Relaxed surfaces of NiTeO4 (P21/c)

Miller indices refer to the conventional cell with roughly a = 5.5 Å, b = 4.7 Å, c = 5.6 Å, beta = 113.3°. A slab's termination, or an adsorbate's site, needn't be the most stable one. Unless it was free, the lattice is the bulk crystal's, which may come from another functional.

A (11-1) slab with NH3 added as an adsorbate (3 H, 1 N, 12 Ni, 48 O and 12 Te atoms, net moment 2 μB), relaxed in r2SCAN with the first 42 atoms held:
76
Lattice="7.2588 0 0 2.0855 11.0143 0 0 0 23.4441" pbc="T T F"
O 5.471 4.119 5.878
O 2.884 9.626 5.878
O 6.545 1.439 5.996
O 3.959 6.946 5.995
O 4.085 1.913 7.003
O 2.813 4.556 7.002
O 1.498 7.421 7.003
O 7.485 10.063 7.002
O 1.805 0.925 7.112
Te 5.936 2.802 7.084
Ni 4.658 5.467 7.113
O 6.478 6.432 7.112
Te 3.349 8.309 7.084
Ni 9.33 10.975 7.113
Te 2.334 2.741 7.258
O 7.819 3.558 7.289
Ni 8.274 5.506 7.287
Te 7.006 8.248 7.258
O 5.233 9.066 7.289
Ni 5.688 11.013 7.287
O 5.296 3.995 8.431
O 2.71 9.502 8.431
O 6.474 1.374 8.514
O 3.888 6.882 8.514
O 2.489 2.762 9.166
O 7.162 8.269 9.166
O 3.606 0.068 9.257
O 8.278 5.575 9.257
O 1.202 0.586 10.312
O 5.874 6.093 10.312
Te 2.988 1.355 10.472
Te 6.617 1.355 10.472
O 7.127 3.169 10.469
Ni 1.695 4.109 10.472
Ni 5.324 4.109 10.472
O 3.521 5.048 10.475
Te 4.031 6.862 10.472
Te 7.66 6.862 10.472
O 4.541 8.676 10.47
Ni 2.737 9.616 10.472
Ni 6.367 9.616 10.472
O 8.193 10.555 10.475
O 4.782 2.124 10.63
O 2.198 7.646 10.615
O 2.349 2.648 11.649
O 7.026 8.185 11.644
O 8.179 5.508 11.82
O 5.536 10.97 11.788
O 4.189 6.838 12.433
O 6.742 1.397 12.464
O 5.417 4.16 12.505
O 2.759 9.796 12.536
O 2.927 4.638 13.543
Ni 2.353 2.756 13.58
Ni 6.999 8.261 13.575
O 7.481 10.234 13.638
Te 3.614 0.013 13.735
O 4.123 1.82 13.708
Ni 6.026 2.792 13.692
O 1.539 7.445 13.69
O 7.86 3.625 13.799
Te 4.718 5.434 13.807
Te 1.096 5.537 13.827
O 6.491 6.344 13.85
Ni 3.34 8.27 13.861
Te 2.096 10.97 13.855
O 1.85 0.837 14.003
O 5.227 9.222 13.965
O 6.573 1.387 14.905
O 5.317 4.01 14.939
O 4.029 6.695 14.973
O 2.523 9.723 15.138
N 4.051 0.197 15.907
H 4.963 0.682 15.901
H 3.348 0.763 16.37
H 6.203 10.305 16.361

A (11-1) slab (12 Ni, 48 O and 12 Te atoms, net moment 2 μB), relaxed in r2SCAN with the first 42 atoms held:
72
Lattice="7.2588 0 0 2.0855 11.0143 0 0 0 23.4441" pbc="T T F"
O 5.471 4.119 5.878
O 2.884 9.626 5.878
O 6.545 1.439 5.996
O 3.959 6.946 5.995
O 4.085 1.913 7.003
O 2.813 4.556 7.002
O 1.498 7.421 7.003
O 7.485 10.063 7.002
O 1.805 0.925 7.112
Te 5.936 2.802 7.084
Ni 4.658 5.467 7.113
O 6.478 6.432 7.112
Te 3.349 8.309 7.084
Ni 9.33 10.975 7.113
Te 2.334 2.741 7.258
O 7.819 3.558 7.289
Ni 8.274 5.506 7.287
Te 7.006 8.248 7.258
O 5.233 9.066 7.289
Ni 5.688 11.013 7.287
O 5.296 3.995 8.431
O 2.71 9.502 8.431
O 6.474 1.374 8.514
O 3.888 6.882 8.514
O 2.489 2.762 9.166
O 7.162 8.269 9.166
O 3.606 0.068 9.257
O 8.278 5.575 9.257
O 1.202 0.586 10.312
O 5.874 6.093 10.312
Te 2.988 1.355 10.472
Te 6.617 1.355 10.472
O 7.127 3.169 10.469
Ni 1.695 4.109 10.472
Ni 5.324 4.109 10.472
O 3.521 5.048 10.475
Te 4.031 6.862 10.472
Te 7.66 6.862 10.472
O 4.541 8.676 10.47
Ni 2.737 9.616 10.472
Ni 6.367 9.616 10.472
O 8.193 10.555 10.475
O 4.777 2.119 10.63
O 2.197 7.648 10.61
O 2.368 2.636 11.671
O 7.026 8.185 11.652
O 8.186 5.505 11.814
O 5.552 10.959 11.78
O 4.186 6.832 12.428
O 6.709 1.381 12.453
O 5.402 4.142 12.5
O 2.737 9.791 12.538
Ni 2.368 2.734 13.622
O 2.929 4.619 13.556
Ni 7 8.248 13.603
Ni 6.047 2.785 13.688
O 1.542 7.432 13.687
O 7.464 10.214 13.688
Te 5.676 10.997 13.686
O 4.135 1.779 13.828
O 7.868 3.616 13.767
Te 4.723 5.422 13.81
Te 1.1 5.524 13.824
O 6.499 6.334 13.833
Ni 3.332 8.267 13.868
Te 2.087 10.964 13.881
O 1.844 0.825 13.953
O 5.203 9.19 13.963
O 6.633 1.42 14.883
O 5.346 4.01 14.934
O 4.031 6.692 14.96
O 2.538 9.695 15.126
